Relaxed structures from a DFT study of the aqueous equilibrium C4H5O5⁻ ⇌ C4H4O5²⁻ + H⁺; ligand, in any protonation state: L-malate

They can include metastable forms and fragments. Learned potentials proposed many of the starting structures.

A dissolved species (4 C, 4 H and 5 O atoms, charge -2, singlet), relaxed in B3LYP-D4 in a continuum of water:
13
pbc="F F F"
O 0.686 -0.229 1.509
C -0.023 0.439 0.467
C 0.014 -0.384 -0.821
C 1.434 -0.625 -1.355
O 2.224 0.36 -1.392
O 1.72 -1.79 -1.754
C -1.473 0.718 0.923
O -1.799 0.256 2.053
O -2.212 1.381 0.152
H 0.452 1.418 0.283
H -0.497 -1.346 -0.666
H -0.535 0.164 -1.605
H 0.01 -0.363 2.205

A dissolved species (4 C, 4 H and 5 O atoms, charge -2, singlet), relaxed in B3LYP-D4 in a continuum of water:
13
pbc="F F F"
O 0.425 -0.026 1.662
C -0.131 0.556 0.49
C -0.067 -0.424 -0.693
C 1.347 -0.926 -1.022
O 2.18 -1.016 -0.065
O 1.595 -1.254 -2.211
C -1.587 1.006 0.731
O -2.198 0.573 1.743
O -2.072 1.782 -0.141
H 0.439 1.466 0.22
H -0.677 -1.315 -0.456
H -0.501 0.038 -1.59
H 1.249 -0.461 1.333

A dissolved species (4 C, 4 H and 5 O atoms, charge -2, singlet), relaxed in B3LYP-D4 in a continuum of water:
13
pbc="F F F"
O 0.908 1.832 0.156
C 0.539 0.509 -0.228
C -0.081 -0.231 0.966
C -0.216 -1.749 0.785
O 0.82 -2.393 0.454
O -1.344 -2.273 1.014
C -0.426 0.574 -1.433
O -0.786 -0.511 -1.953
O -0.778 1.731 -1.801
H 1.443 -0.033 -0.556
H 0.589 -0.072 1.828
H -1.057 0.212 1.214
H 0.387 2.405 -0.445

A dissolved species with 12 outer waters (4 C, 28 H and 17 O atoms, charge -2, singlet), relaxed in B3LYP-D4 in a continuum of water:
49
pbc="F F F"
O 0.916 -0.807 1.002
C 0.223 0.27 0.381
C 0.308 0.156 -1.147
C 1.756 0.14 -1.628
O 2.465 1.167 -1.41
O 2.188 -0.894 -2.214
C -1.241 0.277 0.855
O -1.6 -0.682 1.583
O -1.974 1.234 0.48
H 0.68 1.221 0.701
H -0.21 -0.753 -1.481
H -0.189 1.03 -1.591
H 0.242 -1.287 1.524
O -4.4 -3.39 3.517
H -3.796 -3.749 4.183
H -4.15 -2.434 3.441
O 4.805 -1.772 -1.999
H 4.631 -2.425 -1.285
H 3.906 -1.409 -2.185
O 1.488 -3.362 -1.3
H 1.651 -2.467 -1.692
H 1.506 -3.972 -2.052
O -3.747 -0.741 3.284
H -3.02 -0.659 2.62
H -4.514 -0.259 2.897
O -1.167 3.497 -0.801
H -1.412 2.668 -0.321
H -0.184 3.55 -0.723
O -4.573 0.977 -0.196
H -4.769 1.792 -0.682
H -3.623 1.064 0.08
O 4.921 0.512 -0.354
H 5.107 -0.275 -0.913
H 4.086 0.855 -0.753
O -5.919 0.578 2.13
H -5.485 0.793 1.265
H -6.076 1.435 2.553
O 1.589 3.561 -0.573
H 1.89 2.662 -0.879
H 2.004 4.187 -1.185
O 3.908 -3.402 0.135
H 3.036 -3.477 -0.316
H 3.812 -2.61 0.717
O 3.616 -1.035 1.593
H 4.093 -0.441 0.969
H 2.662 -0.882 1.408
O -1.718 2.846 -3.399
H -1.523 3.113 -2.464
H -2.198 3.598 -3.774

A dissolved species with 12 outer waters (4 C, 28 H and 17 O atoms, charge -2, singlet), relaxed in B3LYP-D4 in a continuum of water:
49
pbc="F F F"
O 0.846 1.335 0.957
C -0.226 1.66 0.079
C -0.96 0.395 -0.387
C -0.029 -0.592 -1.085
O 0.639 -0.191 -2.077
O 0.026 -1.777 -0.636
C -1.21 2.609 0.783
O -1.073 2.731 2.034
O -2.086 3.178 0.083
H 0.187 2.185 -0.796
H -1.446 -0.094 0.468
H -1.738 0.687 -1.109
H 0.571 1.629 1.847
O -2.736 4.085 3.725
H -2.137 3.592 3.108
H -3.216 3.394 4.206
O 0.075 -5.569 0.018
H 0.433 -5.033 -0.736
H 0.833 -5.699 0.608
O 2.265 -2.646 0.886
H 1.445 -2.371 0.425
H 2.815 -3.018 0.165
O 3.267 -0.034 0.744
H 2.973 -0.959 0.913
H 2.435 0.487 0.79
O 3.354 -0.644 -1.977
H 2.384 -0.553 -2.133
H 3.446 -0.346 -1.041
O 0.925 -3.948 -2.028
H 0.596 -3.11 -1.616
H 1.901 -3.86 -1.962
O -3.995 4.791 1.275
H -3.332 4.231 0.806
H -3.736 4.672 2.212
O -2.289 3.084 -2.614
H -2.435 4.006 -2.874
H -2.19 3.11 -1.626
O 3.599 -3.303 -1.528
H 4.462 -3.657 -1.789
H 3.603 -2.338 -1.773
O -1.449 -3.389 1.048
H -1.009 -2.691 0.512
H -0.978 -4.204 0.77
O 0.123 2.046 -3.599
H 0.29 1.273 -3.01
H -0.717 2.432 -3.265
O -1.603 0.442 3.604
H -1.393 1.238 3.072
H -1.51 0.734 4.523

A dissolved species with 12 outer waters (4 C, 28 H and 17 O atoms, charge -2, singlet), relaxed in B3LYP-D4 in a continuum of water:
49
pbc="F F F"
O 0.837 0.273 1.351
C 0.035 1.117 0.53
C -0.347 0.417 -0.777
C 0.859 -0.019 -1.603
O 1.851 0.76 -1.679
O 0.801 -1.139 -2.19
C -1.225 1.54 1.305
O -1.42 0.973 2.411
O -1.971 2.411 0.776
H 0.606 2.03 0.302
H -0.987 -0.452 -0.572
H -0.926 1.119 -1.398
H 0.286 0.085 2.138
O -0.67 -3.321 -1.408
H -0.216 -2.483 -1.67
H -0.583 -3.355 -0.427
O 1.346 -5.119 -1.889
H 0.555 -4.528 -1.782
H 1.29 -5.456 -2.796
O -1.252 3.918 -1.356
H -1.443 4.826 -1.078
H -1.501 3.354 -0.578
O 2.881 -2.8 -1.615
H 2.497 -3.697 -1.738
H 2.173 -2.195 -1.949
O -4.309 3.108 1.993
H -3.464 2.89 1.522
H -4.257 2.532 2.787
O 2.199 -2.14 1.031
H 1.796 -1.245 0.995
H 2.482 -2.348 0.111
O 4.343 -0.343 -1.653
H 4.146 -1.298 -1.681
H 3.447 0.074 -1.735
O 1.48 3.507 -1.868
H 1.596 2.536 -1.753
H 0.528 3.664 -1.68
O -0.188 -3.428 1.335
H -0.038 -4.343 1.613
H 0.716 -3.023 1.275
O -3.588 1.305 4.018
H -2.799 1.163 3.432
H -4.072 0.466 3.994
O -6.393 2.311 0.404
H -5.651 2.606 0.99
H -7.134 2.889 0.638
O 5.052 0.137 0.967
H 5.809 0.74 0.939
H 4.821 -0.019 0.018
